Relaxed surfaces of NiZn2Al2F14 (P-3)

Miller indices refer to the conventional cell with roughly a = 5.0 Å, c = 11.3 Å. A slab's termination, or an adsorbate's site, needn't be the most stable one. Unless it was free, the lattice is the bulk crystal's, which may come from another functional.

A (0001) slab (2 Al, 14 F, 1 Ni and 2 Zn atoms), relaxed in r2SCAN+rVV10:
19
Lattice="4.8754 0 0 -2.4377 4.2222 0 0 0 25.3684" pbc="T T F"
F 0 2.815 6.994
Al 0 2.815 8.617
F 0.866 1.532 9.334
F -1.544 2.706 9.334
F 0.678 4.206 9.334
Zn 2.438 1.407 10.567
F 1.46 0.044 11.663
F 4.107 1.242 11.663
F 1.746 2.935 11.663
Ni 0 0 12.684
F 0.692 1.287 13.705
F -1.669 2.98 13.705
F 0.977 4.178 13.705
Zn 0 2.815 14.802
F 1.76 0.016 16.035
F 3.982 1.516 16.035
F 1.572 2.69 16.035
Al 2.438 1.407 16.751
F 2.438 1.407 18.375

A (0001) slab (4 Al, 28 F, 2 Ni and 4 Zn atoms), relaxed in r2SCAN+rVV10 with the first 20 atoms held:
38
Lattice="4.8754 0 0 -2.4377 4.2222 0 0 0 36.7165" pbc="T T F"
Ni 0 0 12.684
F 0.687 1.29 13.706
F -1.664 2.982 13.706
F 0.977 4.173 13.706
Zn 0 2.815 14.813
F 1.735 0.032 16.02
F 3.98 1.487 16.02
F 1.598 2.703 16.02
Al 2.438 1.407 16.734
F 0 2.815 18.338
F 2.438 1.407 18.378
Al 0 2.815 19.983
F 0.84 1.519 20.697
F -1.542 2.735 20.697
F 0.702 4.19 20.697
Zn 2.438 1.407 21.904
F 1.461 0.05 23.011
F 4.102 1.24 23.011
F 1.75 2.932 23.011
Ni 0 0 24.032
F 0 2.815 6.994
Al 0 2.815 8.617
F 0.866 1.532 9.334
F -1.544 2.706 9.334
F 0.678 4.206 9.334
Zn 2.438 1.407 10.567
F 1.46 0.044 11.663
F 4.107 1.242 11.663
F 1.746 2.935 11.663
F 0.692 1.287 25.054
F -1.669 2.98 25.054
F 0.977 4.178 25.054
Zn 0 2.815 26.15
F 1.76 0.016 27.383
F 3.982 1.516 27.383
F 1.572 2.69 27.383
Al 2.438 1.407 28.099
F 2.438 1.407 29.723
